Relaxed point defects in CdAsAl7Mn12Si11O48 (P1)

Each is one defect in a periodic cell, named by the atoms that it adds and removes. Nearby atoms may have rearranged, and its site needn't be the most stable one. Unless it was free, the lattice is the bulk crystal's, which may come from another functional.

One O vacancy (Al7AsCdMn12O47Si11, net moment 10 μB), relaxed in r2SCAN+U:
79
Lattice="3.3352 4.7589 8.2793 10.1537 -0.0036 -0.0016 16.8912 9.5595 -0.0027" pbc="T T T"
Cd 0.14 0.085 0.034
Al 13.519 4.77 0.015
Al 18.58 4.798 0.002
Al 21.979 9.531 0.024
O 20.345 8.526 0.062
O 7.248 3.437 0.683
O 14.615 6.131 0.727
O 14.572 3.463 0.881
O 17.512 6.107 0.881
Si 14.297 7.72 1.039
O 22.854 8.164 1.033
O 9.174 1.607 1.119
Si 7.564 1.865 1.088
Mn 10.917 3.126 1.079
Mn 21.116 6.601 1.086
O 9.514 4.661 1.579
O 12.376 4.902 1.556
O 21.44 10.378 1.648
O 17.468 8.71 1.924
Mn 16.016 4.779 2.046
Si 4.169 2.366 2.066
Si 17.782 7.126 2.138
O 2.56 2.156 2.426
Mn 19.477 9.479 2.357
O 19.391 7.243 2.511
O 14.728 8.166 2.564
O 24.054 10.927 2.607
Si 9.271 4.166 3.135
Si 12.663 5.358 3.119
Mn 22.842 8.972 3.135
Mn 26.183 10.165 3.121
O 10.249 2.856 3.201
O 11.707 6.682 3.237
O 5.116 2.989 3.265
O 16.788 6.483 3.279
O 7.692 3.866 3.446
O 14.239 5.664 3.463
Al 6.743 2.38 4.141
Al 15.191 7.173 4.112
O 20.755 8.995 4.064
O 18.083 10.106 4.103
Al 28.694 11.937 4.143
O 12.323 4.175 4.193
Al 10.122 7.118 4.179
O 9.63 5.288 4.279
O 16.129 8.657 4.817
O 22.671 10.455 4.845
O 13.594 7.863 4.977
O 25.24 11.312 5.008
O 20.126 11.471 5.048
Mn 4.193 4.123 5.137
Mn 7.58 5.349 5.149
O 18.671 7.616 5.073
Si 17.702 8.934 5.191
Si 21.093 10.163 5.186
O 15.715 6.13 5.629
O 6.353 3.387 5.673
O 11.01 7.042 5.822
O 27.766 12.096 5.78
Si 12.617 7.215 6.142
Mn 14.317 9.572 6.217
Si 26.193 11.918 6.212
Mn 10.991 4.749 6.315
O 13.03 5.669 6.391
O 8.933 3.89 6.685
O 20.821 9.705 6.737
O 17.948 9.369 6.755
O 21.242 12.774 7.149
Mn 19.404 7.742 7.228
Si 22.835 12.466 7.191
O 7.553 6.117 7.258
Mn 19.409 11.389 7.253
As 15.95 6.376 7.357
O 12.858 8.268 7.386
O 15.783 10.803 7.392
O 23.131 10.901 7.615
O 15.668 8.111 7.66
O 18.47 13.187 8.126
O 10.003 5.826 8.24
